Relaxed surfaces of VIn3O6 (Ia-3)

Miller indices refer to the conventional cell with roughly a = 9.9 Å. A slab's termination, or an adsorbate's site, needn't be the most stable one. Unless it was free, the lattice is the bulk crystal's, which may come from another functional.

A (111) slab with NH3 added as an adsorbate (3 H, 48 In, 1 N, 96 O and 16 V atoms), relaxed in r2SCAN+U with the first 46 atoms held:
164
Lattice="14.12 0 0 7.06 12.2283 0 0 0 25.2237" pbc="T T F"
O 17.606 7.927 6.042
O 16.059 5.133 6.052
O 5.166 5.218 6.058
O 3.759 2.089 6.339
O 14.053 7.927 6.332
O 6.9 8.311 6.34
O 10.8 8.125 6.475
O 8.708 11.033 6.48
O 12.275 11.402 6.473
O 6.788 1.867 6.612
O 12.347 5.409 6.605
O 19.716 11.059 6.573
In 3.333 0.095 6.795
In 8.841 8.94 6.797
In 12.541 9.297 6.792
V 3.527 6.107 6.888
In 15.898 8.79 6.937
In 2.082 3.243 6.955
In 6.728 6.285 6.965
In 5.291 3.347 7.089
In 14.375 5.963 7.08
In 19.159 9.015 7.071
V 6.934 0.025 7.187
V 10.677 6.207 7.18
V 7.105 12.089 7.175
In 8.505 2.844 7.346
In 12.335 3.433 7.343
In 17.996 12.028 7.326
O 9.049 0.719 7.429
O 12.491 1.341 7.427
O 10.229 4.036 7.41
O 1.468 1.232 7.504
O 8.781 6.759 7.508
O 14.459 10.337 7.511
O 14.382 3.849 7.941
O 7.113 4.402 7.947
O 17.355 10.046 7.866
O 3.573 4.319 8.063
O 5.049 7.046 8.072
O 16.075 6.965 8.058
O 8.993 9.3 8.906
O 12.12 9.275 8.898
O 10.627 12.007 8.906
O 6.836 0.234 9.103
O 10.905 6.197 9.094
O 6.977 11.902 9.093
O 5.55 2.814 9.423
O 13.77 6.003 9.412
O 19.49 9.534 9.396
O 8.667 2.765 9.482
O 12.186 3.33 9.479
O 17.985 12.164 9.48
In 8.894 0.693 9.742
In 1.778 0.758 9.693
In 12.594 1.216 9.732
In 10.284 4.178 9.736
In 9.04 7.274 9.703
In 13.888 10.311 9.694
V 7.017 4.049 9.931
V 14.117 4.119 9.925
V 10.587 10.191 9.893
V 17.679 10.151 9.937
In 5.038 0.9 10.128
In 3.805 3.962 10.114
In 15.623 6.956 10.104
In 5.246 7.439 10.118
In 12.373 7.421 10.122
In 7.288 10.023 10.127
O 14.435 2.124 10.426
O 16.012 4.834 10.437
O 5.463 5.343 10.42
O 8.587 5.325 10.427
O 17.308 8.245 10.424
O 15.809 10.878 10.459
O 3.203 1.91 10.746
O 14.158 8.497 10.716
O 7.324 7.931 10.771
O 10.561 8.367 10.9
O 9.022 11.113 10.887
O 12.187 11.086 10.896
O 8.998 1.144 11.836
O 12.157 1.104 11.824
O 10.605 3.858 11.836
O 7.001 3.733 11.95
O 13.838 4.302 11.941
O 17.962 10.316 12.027
O 5.385 1.345 12.278
O 3.834 4.011 12.322
O 12.599 6.914 12.28
O 15.642 6.912 12.312
O 5.15 7.427 12.296
O 6.745 10.106 12.288
In 13.881 2.205 12.586
In 8.795 4.817 12.593
In 15.916 4.797 12.616
In 5.524 5.292 12.601
In 17.352 8.284 12.629
In 16.141 11.329 12.617
V 10.588 2.042 12.832
V 3.495 2.073 12.787
V 7.061 8.12 12.805
V 14.156 8.169 12.804
In 7.289 1.924 13.024
In 12.137 4.962 13.017
In 10.884 8.055 13.008
In 8.587 10.997 12.994
In 12.298 11.528 12.988
In 19.404 11.473 13.034
O 3.205 0.044 13.215
O 1.659 2.722 13.328
O 7.388 6.213 13.29
O 8.987 8.892 13.285
O 12.553 9.441 13.252
O 15.592 9.427 13.363
O 14.198 0.332 13.614
O 10.278 6.031 13.602
O 14.354 11.999 13.635
O 10.563 0.255 13.827
O 12.177 2.918 13.809
O 9.021 2.983 13.819
O 16.109 5.2 14.66
O 5.093 5.264 14.656
O 17.596 7.896 14.666
O 3.817 2.187 14.809
O 6.799 8.374 14.779
O 14.075 7.839 14.871
O 6.706 1.894 15.213
O 12.402 5.456 15.192
O 8.666 10.937 15.248
O 19.721 11 15.232
O 10.937 8.208 15.329
O 12.12 11.508 15.286
In 3.172 0.204 15.362
In 12.674 9.385 15.403
V 14.083 0.155 15.527
V 10.491 5.989 15.525
In 8.825 8.82 15.472
V 14.248 12.208 15.549
In 2.004 3.224 15.64
In 6.796 6.249 15.612
In 15.872 8.887 15.661
In 5.271 3.435 15.778
In 14.448 5.951 15.794
V 17.644 6.124 15.845
In 19.092 8.978 15.751
In 8.625 2.938 15.925
In 12.346 3.29 15.916
In 17.852 12.142 15.928
O 8.823 6.744 16.068
O 1.469 1.187 16.152
O 10.381 4.093 16.247
O 14.369 10.39 16.172
O 8.905 0.834 16.251
O 12.48 1.202 16.252
O 14.276 3.926 16.418
O 7.106 4.293 16.409
O 17.421 10.144 16.379
O 3.567 4.279 16.678
O 16.042 7.004 16.698
O 5.146 7.105 16.685
N 8.532 9.049 17.796
H 8.424 8.079 18.08
H 7.72 9.568 18.11
H 9.336 9.429 18.281

A (111) slab with NH3 added as an adsorbate (3 H, 48 In, 1 N, 96 O and 16 V atoms), relaxed in r2SCAN+U with the first 46 atoms held:
164
Lattice="14.12 0 0 7.06 12.2283 0 0 0 25.2237" pbc="T T F"
O 17.606 7.927 6.042
O 16.059 5.133 6.052
O 5.166 5.218 6.058
O 3.759 2.089 6.339
O 14.053 7.927 6.332
O 6.9 8.311 6.34
O 10.8 8.125 6.475
O 8.708 11.033 6.48
O 12.275 11.402 6.473
O 6.788 1.867 6.612
O 12.347 5.409 6.605
O 19.716 11.059 6.573
In 3.333 0.095 6.795
In 8.841 8.94 6.797
In 12.541 9.297 6.792
V 3.527 6.107 6.888
In 15.898 8.79 6.937
In 2.082 3.243 6.955
In 6.728 6.285 6.965
In 5.291 3.347 7.089
In 14.375 5.963 7.08
In 19.159 9.015 7.071
V 6.934 0.025 7.187
V 10.677 6.207 7.18
V 7.105 12.089 7.175
In 8.505 2.844 7.346
In 12.335 3.433 7.343
In 17.996 12.028 7.326
O 9.049 0.719 7.429
O 12.491 1.341 7.427
O 10.229 4.036 7.41
O 1.468 1.232 7.504
O 8.781 6.759 7.508
O 14.459 10.337 7.511
O 14.382 3.849 7.941
O 7.113 4.402 7.947
O 17.355 10.046 7.866
O 3.573 4.319 8.063
O 5.049 7.046 8.072
O 16.075 6.965 8.058
O 8.993 9.3 8.906
O 12.12 9.275 8.898
O 10.627 12.007 8.906
O 6.836 0.234 9.103
O 10.905 6.197 9.094
O 6.977 11.902 9.093
O 5.545 2.819 9.42
O 13.77 6.007 9.399
O 19.508 9.524 9.41
O 8.663 2.767 9.484
O 12.18 3.327 9.477
O 17.991 12.161 9.475
In 8.9 0.693 9.733
In 1.776 0.755 9.694
In 12.591 1.216 9.724
In 10.279 4.184 9.735
In 9.039 7.277 9.7
In 13.888 10.314 9.695
V 7.011 4.055 9.938
V 14.107 4.121 9.917
V 17.693 10.146 9.929
V 10.588 10.193 9.894
In 5.042 0.898 10.127
In 3.808 3.966 10.11
In 15.626 6.957 10.095
In 5.258 7.423 10.129
In 12.376 7.423 10.111
In 7.298 10.032 10.16
O 14.428 2.122 10.423
O 16.008 4.832 10.416
O 8.571 5.336 10.424
O 17.323 8.231 10.418
O 15.818 10.88 10.449
O 5.461 5.335 10.453
O 14.167 8.498 10.706
O 3.205 1.896 10.753
O 7.33 7.932 10.799
O 10.564 8.363 10.892
O 9.029 11.127 10.916
O 12.172 11.073 10.892
O 9.051 1.149 11.825
O 12.134 1.103 11.825
O 10.603 3.921 11.824
O 13.813 4.317 11.918
O 7.005 3.74 11.96
O 17.992 10.307 12.003
O 5.418 1.333 12.245
O 3.8 4.015 12.317
O 12.605 6.92 12.272
O 15.647 6.914 12.306
O 5.155 7.395 12.322
O 6.773 10.11 12.333
In 13.849 2.21 12.566
In 8.791 4.838 12.592
In 15.892 4.81 12.584
In 17.366 8.286 12.61
In 16.177 11.326 12.599
In 5.499 5.251 12.671
V 3.488 2.083 12.781
V 10.59 2.055 12.828
V 7.056 8.121 12.818
V 14.166 8.183 12.789
In 7.31 1.918 12.99
In 12.116 4.983 13.003
In 10.901 8.075 12.987
In 8.634 11.055 13.05
In 12.296 11.543 12.984
In 19.415 11.469 13.048
O 12.574 9.439 13.231
O 3.227 0.112 13.303
O 15.7 2.772 13.309
O 8.997 8.92 13.264
O 15.609 9.423 13.346
O 7.36 6.191 13.353
O 14.204 0.339 13.623
O 10.254 6.075 13.62
O 14.393 11.983 13.582
O 10.576 0.216 13.837
O 12.153 2.943 13.799
O 9.07 2.995 13.799
O 16.156 5.22 14.649
O 3.767 2.366 14.696
O 17.627 7.961 14.653
O 5.049 5.14 14.758
O 6.804 8.359 14.802
O 14.098 7.85 14.864
O 6.78 1.874 15.126
O 12.392 5.48 15.185
O 19.75 11.007 15.249
O 12.217 11.503 15.206
O 10.96 8.212 15.313
In 8.849 8.826 15.401
In 12.697 9.401 15.385
O 8.77 10.933 15.35
V 14.117 0.154 15.542
In 1.901 3.209 15.471
V 10.493 6.048 15.528
V 14.303 12.194 15.49
In 3.348 0.341 15.579
In 6.79 6.195 15.638
In 15.901 8.931 15.639
In 14.455 5.979 15.758
V 17.656 6.212 15.774
In 19.124 9.011 15.773
In 8.643 2.937 15.907
In 5.281 3.22 15.941
In 12.326 3.314 15.908
In 17.879 12.156 15.937
O 1.465 1.229 16.098
O 8.815 6.817 16.105
O 12.496 1.231 16.243
O 10.37 4.128 16.24
O 14.406 10.39 16.164
O 8.928 0.84 16.253
O 14.274 3.971 16.395
O 17.452 10.159 16.415
O 7.091 4.246 16.454
O 5.095 7.084 16.65
O 16.084 7.022 16.657
O 3.458 4.317 16.795
N 4.499 1.46 17.203
H 5.208 0.885 17.651
H 3.295 4.397 17.74
H 3.896 1.768 17.962

A (111) slab (48 In, 96 O and 16 V atoms), relaxed in r2SCAN+U with the first 46 atoms held:
160
Lattice="14.12 0 0 7.06 12.2283 0 0 0 25.2237" pbc="T T F"
O 17.606 7.927 6.042
O 16.059 5.133 6.052
O 5.166 5.218 6.058
O 3.759 2.089 6.339
O 14.053 7.927 6.332
O 6.9 8.311 6.34
O 10.8 8.125 6.475
O 8.708 11.033 6.48
O 12.275 11.402 6.473
O 6.788 1.867 6.612
O 12.347 5.409 6.605
O 19.716 11.059 6.573
In 3.333 0.095 6.795
In 8.841 8.94 6.797
In 12.541 9.297 6.792
V 3.527 6.107 6.888
In 15.898 8.79 6.937
In 2.082 3.243 6.955
In 6.728 6.285 6.965
In 5.291 3.347 7.089
In 14.375 5.963 7.08
In 19.159 9.015 7.071
V 6.934 0.025 7.187
V 10.677 6.207 7.18
V 7.105 12.089 7.175
In 8.505 2.844 7.346
In 12.335 3.433 7.343
In 17.996 12.028 7.326
O 9.049 0.719 7.429
O 12.491 1.341 7.427
O 10.229 4.036 7.41
O 1.468 1.232 7.504
O 8.781 6.759 7.508
O 14.459 10.337 7.511
O 14.382 3.849 7.941
O 7.113 4.402 7.947
O 17.355 10.046 7.866
O 3.573 4.319 8.063
O 5.049 7.046 8.072
O 16.075 6.965 8.058
O 8.993 9.3 8.906
O 12.12 9.275 8.898
O 10.627 12.007 8.906
O 6.836 0.234 9.103
O 10.905 6.197 9.094
O 6.977 11.902 9.093
O 5.542 2.816 9.426
O 13.775 6 9.409
O 19.488 9.534 9.394
O 8.664 2.767 9.483
O 12.186 3.329 9.481
O 17.987 12.167 9.481
In 8.895 0.695 9.742
In 1.778 0.757 9.693
In 12.596 1.217 9.735
In 10.284 4.18 9.737
In 9.038 7.273 9.7
In 13.89 10.31 9.693
V 7.013 4.051 9.934
V 14.116 4.115 9.929
V 10.589 10.189 9.888
V 17.678 10.153 9.937
In 5.044 0.894 10.131
In 3.802 3.956 10.116
In 15.626 6.952 10.104
In 5.238 7.438 10.116
In 12.379 7.419 10.113
In 7.285 10.025 10.122
O 14.44 2.123 10.432
O 16.019 4.826 10.446
O 5.448 5.339 10.429
O 8.582 5.327 10.424
O 17.306 8.248 10.426
O 15.809 10.882 10.46
O 14.161 8.495 10.71
O 3.208 1.89 10.773
O 7.316 7.931 10.763
O 10.566 8.36 10.889
O 9.02 11.116 10.881
O 12.18 11.074 10.892
O 9.01 1.15 11.835
O 12.162 1.111 11.831
O 10.602 3.875 11.838
O 13.826 4.309 11.935
O 7 3.741 11.952
O 17.963 10.32 12.028
O 5.42 1.329 12.262
O 12.603 6.913 12.277
O 15.642 6.914 12.309
O 5.145 7.424 12.292
O 6.741 10.113 12.282
O 3.824 3.993 12.353
In 13.881 2.21 12.6
In 8.794 4.825 12.595
In 15.901 4.801 12.627
In 5.525 5.291 12.608
In 17.351 8.289 12.631
In 16.146 11.335 12.618
V 10.589 2.049 12.834
V 3.504 2.083 12.795
V 7.05 8.121 12.787
V 14.163 8.176 12.801
In 7.297 1.928 13.023
In 12.131 4.97 13.023
In 10.902 8.062 12.984
In 8.583 11.017 12.977
In 12.309 11.536 12.982
In 19.403 11.477 13.038
O 3.204 0.059 13.21
O 8.992 8.906 13.23
O 12.565 9.45 13.247
O 7.392 6.226 13.283
O 1.62 2.758 13.371
O 15.588 9.432 13.356
O 14.204 0.323 13.628
O 10.268 6.05 13.617
O 14.367 12.006 13.645
O 10.566 0.26 13.83
O 12.169 2.932 13.814
O 9.023 2.99 13.818
O 16.11 5.233 14.665
O 5.099 5.283 14.657
O 17.594 7.916 14.668
O 3.817 2.196 14.784
O 6.79 8.383 14.765
O 14.078 7.849 14.872
O 6.705 1.911 15.218
O 12.388 5.48 15.206
O 19.716 11.005 15.232
O 10.949 8.213 15.292
O 8.686 10.894 15.287
O 12.118 11.518 15.275
In 3.178 0.203 15.371
In 8.839 8.803 15.365
In 12.682 9.396 15.4
V 14.078 0.147 15.547
V 10.496 6.031 15.533
In 1.993 3.23 15.616
In 6.793 6.277 15.643
V 14.25 12.223 15.556
In 15.872 8.898 15.666
In 5.273 3.451 15.767
In 14.446 5.965 15.803
V 17.637 6.135 15.841
In 19.09 8.994 15.769
In 8.627 2.953 15.927
In 12.334 3.305 15.923
In 17.851 12.155 15.935
O 1.479 1.178 16.136
O 8.825 6.829 16.106
O 12.482 1.212 16.245
O 10.373 4.119 16.241
O 14.371 10.403 16.169
O 8.905 0.85 16.252
O 14.27 3.935 16.402
O 7.115 4.318 16.391
O 17.417 10.159 16.383
O 3.562 4.282 16.655
O 16.042 7.016 16.703
O 5.121 7.11 16.675
